Relaxed structures: Si0.40625Ge0.59375/Si0.5Ge0.375Sn0.125 on Si0.40625Ge0.59375(110)

Each layer is strained to the substrate's lattice, and an alloy is one quasirandom cell.

Bulk Si0.5Ge0.375Sn0.125, strained in its (110) plane (12 Ge, 16 Si and 4 Sn atoms), relaxed in r2SCAN+rVV10:
32
Lattice="7.8644 0 0 0 11.122 0 0 0 8.0374" pbc="T T T"
Ge 0.028 10.976 0.897
Si 1.976 4.218 0.964
Si 0.029 5.566 1.021
Si 3.9 5.565 0.973
Si 5.892 9.647 0.953
Si 1.976 9.658 0.998
Ge 3.906 11.032 1.005
Si 5.88 4.295 1.082
Si 5.792 2.835 2.88
Ge 5.928 8.258 2.905
Ge 3.91 1.397 2.983
Sn 7.862 1.405 2.961
Ge 2.044 2.942 2.98
Si 0.052 6.923 2.983
Ge 3.88 6.92 2.977
Ge 1.937 8.36 2.972
Sn 5.895 4.279 4.933
Si 3.837 0.073 5.003
Si 0.101 5.713 5.022
Ge 2.006 9.692 5.024
Ge 0.108 0.029 5.131
Ge 1.972 4.229 5.086
Si 3.835 5.704 5.062
Sn 5.873 9.687 5.073
Ge 3.786 1.318 7.041
Si 0.149 1.334 7.087
Sn 5.921 2.724 7.142
Si 1.946 2.821 7.089
Si 0.007 6.924 7.076
Si 3.933 6.917 7.076
Si 5.886 8.206 7.146
Ge 1.99 8.306 7.075

A superlattice of the two layers (62 Ge, 58 Si and 8 Sn atoms), relaxed in r2SCAN:
128
Lattice="7.8644 0 0 0 11.122 0 0 0 31.771" pbc="T T T"
Ge 1.962 4.145 0.977
Ge 0.039 5.638 0.972
Ge 3.901 5.612 1.002
Ge 5.942 9.712 0.955
Si 0.04 11.106 1.029
Ge 3.907 11.066 0.965
Ge 5.91 4.261 1.13
Ge 1.935 9.666 1.064
Ge 3.953 1.343 2.97
Si 7.856 1.321 2.971
Ge 1.936 2.716 2.961
Ge 5.941 2.764 3.04
Si 0.031 6.984 2.969
Si 3.909 6.988 2.965
Si 1.966 8.317 3.034
Ge 5.907 8.346 2.992
Ge 1.956 4.153 4.935
Ge 3.962 5.548 4.883
Ge 7.838 5.578 4.916
Si 1.962 9.748 4.904
Si 0.003 11.087 4.901
Si 3.936 11.062 4.919
Si 5.912 4.168 4.952
Si 5.91 9.742 4.951
Ge 3.906 1.377 6.846
Ge 0.029 1.356 6.871
Si 1.962 2.767 6.877
Ge 5.904 2.786 6.884
Ge 3.963 6.982 6.865
Si 7.839 6.976 6.868
Ge 1.934 8.353 6.855
Si 5.934 8.355 6.857
Ge 1.958 4.15 8.833
Ge 5.934 9.716 8.828
Ge 3.932 11.101 8.846
Si 0.002 0.002 8.856
Ge 5.906 4.177 8.881
Ge 0.005 5.621 8.858
Ge 3.926 5.592 8.877
Ge 1.932 9.71 8.887
Si 7.858 1.321 10.797
Ge 1.928 2.73 10.83
Si 0.025 6.976 10.849
Si 3.903 6.982 10.827
Ge 5.901 8.332 10.85
Ge 3.939 1.345 10.86
Ge 5.937 2.748 10.851
Si 1.96 8.33 10.855
Ge 3.951 5.544 12.739
Si 0.003 11.084 12.718
Ge 1.949 4.148 12.818
Si 5.909 4.178 12.751
Ge 7.838 5.588 12.809
Si 1.955 9.725 12.758
Si 5.907 9.739 12.804
Si 3.925 11.055 12.798
Ge 0.014 1.382 14.657
Ge 3.911 1.379 14.722
Ge 5.894 2.817 14.7
Ge 3.967 6.953 14.734
Ge 1.942 8.319 14.713
Si 5.915 8.348 14.716
Si 1.962 2.774 14.777
Si 7.824 6.955 14.793
Si 1.972 4.227 16.643
Si 5.878 4.211 16.647
Si 1.97 9.706 16.645
Si 5.883 9.667 16.647
Ge 7.857 11.007 16.58
Si 3.925 5.545 16.671
Si 7.861 5.551 16.716
Ge 3.926 11.073 16.71
Si 5.789 2.823 18.511
Ge 5.924 8.247 18.574
Ge 1.934 8.368 18.61
Sn 0.006 1.418 18.652
Ge 3.9 1.408 18.689
Ge 2.044 2.967 18.67
Si 0.046 6.917 18.666
Ge 3.879 6.91 18.663
Sn 5.894 4.293 20.557
Si 3.829 0.072 20.689
Si 0.101 5.725 20.706
Ge 2.005 9.681 20.686
Sn 5.87 9.692 20.737
Ge 0.112 0.026 20.814
Ge 1.969 4.24 20.776
Si 3.831 5.713 20.753
Ge 3.786 1.325 22.717
Ge 1.988 8.31 22.747
Si 0.148 1.337 22.773
Sn 5.923 2.736 22.781
Si 1.943 2.824 22.766
Si 0.002 6.934 22.751
Si 3.936 6.926 22.761
Si 5.886 8.22 22.818
Ge 0.027 10.993 24.638
Si 1.974 4.224 24.67
Si 0.027 5.57 24.718
Si 3.902 5.566 24.686
Si 1.976 9.669 24.704
Si 5.893 9.66 24.661
Ge 3.907 11.042 24.714
Si 5.882 4.295 24.778
Si 5.792 2.851 26.594
Ge 5.929 8.265 26.606
Ge 3.914 1.41 26.684
Sn 7.859 1.415 26.719
Ge 2.045 2.949 26.683
Si 0.049 6.928 26.669
Ge 3.884 6.922 26.688
Ge 1.938 8.361 26.673
Si 3.838 0.082 28.692
Sn 5.893 4.283 28.665
Si 0.1 5.718 28.697
Ge 2.009 9.706 28.721
Ge 1.973 4.244 28.778
Si 3.837 5.722 28.781
Sn 5.868 9.694 28.774
Ge 0.106 0.027 28.896
Ge 3.776 1.322 30.726
Si 0.016 6.958 30.713
Si 1.942 2.821 30.755
Si 3.929 6.955 30.781
Si 5.902 8.222 30.848
Ge 1.98 8.342 30.775
Si 0.167 1.318 30.876
Sn 5.928 2.7 30.866
